Relaxed point defects in Ir2AlSc (Fm-3m)

Each is one defect in a periodic cell, named by the atoms that it adds and removes. Nearby atoms may have rearranged, and its site needn't be the most stable one. Unless it was free, the lattice is the bulk crystal's, which may come from another functional.

One Al vacancy (Al15Ir32Sc16), relaxed in r2SCAN:
63
Lattice="-6.2004 6.2004 -6.2004 6.2004 6.2004 -6.2004 6.2004 -6.2004 -6.2004" pbc="T T T"
Ir 4.654 4.654 -13.949
Al 3.093 3.093 -12.401
Sc 6.2 3.1 -12.401
Sc 3.1 6.2 -12.401
Ir 4.652 1.546 -10.855
Ir 7.749 1.546 -10.855
Ir 1.546 4.652 -10.855
Ir 4.654 4.654 -10.852
Ir 1.546 7.749 -10.855
Ir 1.567 1.567 -10.834
Sc 0 0 -9.358
Al 3.093 0 -9.308
Sc 6.2 0 -9.301
Al 9.308 0 -9.308
Al 0 3.093 -9.308
Sc 3.1 3.1 -9.301
Al 6.2 3.107 -9.293
Sc 0 6.2 -9.301
Al 3.107 6.2 -9.293
Al 0 9.308 -9.308
Ir 4.633 4.633 -7.768
Ir 1.546 -1.546 -7.749
Ir 4.654 -1.548 -7.747
Ir 7.747 -1.548 -7.747
Ir -1.546 1.546 -7.749
Ir 1.546 1.546 -7.749
Ir 4.654 1.548 -7.747
Ir 7.747 1.548 -7.747
Ir -1.548 4.654 -7.747
Ir 1.548 4.654 -7.747
Ir -1.548 7.747 -7.747
Ir 1.548 7.747 -7.747
Sc 6.2 -3.158 -6.2
Al 3.107 -3.107 -6.2
Al 0 0 -6.2
Sc 3.1 0 -6.2
Al 6.2 0 -6.2
Al -3.107 3.107 -6.2
Sc 0 3.1 -6.2
Al 3.107 3.107 -6.2
Sc 6.2 3.158 -6.2
Sc -3.158 6.2 -6.2
Al 0 6.2 -6.2
Sc 3.158 6.2 -6.2
Ir 1.546 -1.546 -4.652
Ir 4.654 -1.548 -4.654
Ir -1.546 1.546 -4.652
Ir 1.546 1.546 -4.652
Ir 4.654 1.548 -4.654
Ir -1.548 4.654 -4.654
Ir 1.548 4.654 -4.654
Ir 4.633 -4.633 -4.633
Ir -4.633 4.633 -4.633
Ir 4.633 4.633 -4.633
Sc 3.1 -3.1 -3.1
Al 3.093 0 -3.093
Sc -3.1 3.1 -3.1
Al 0 3.093 -3.093
Sc 3.1 3.1 -3.1
Sc 0 0 -3.043
Ir 1.567 -1.567 -1.567
Ir -1.567 1.567 -1.567
Ir 1.567 1.567 -1.567
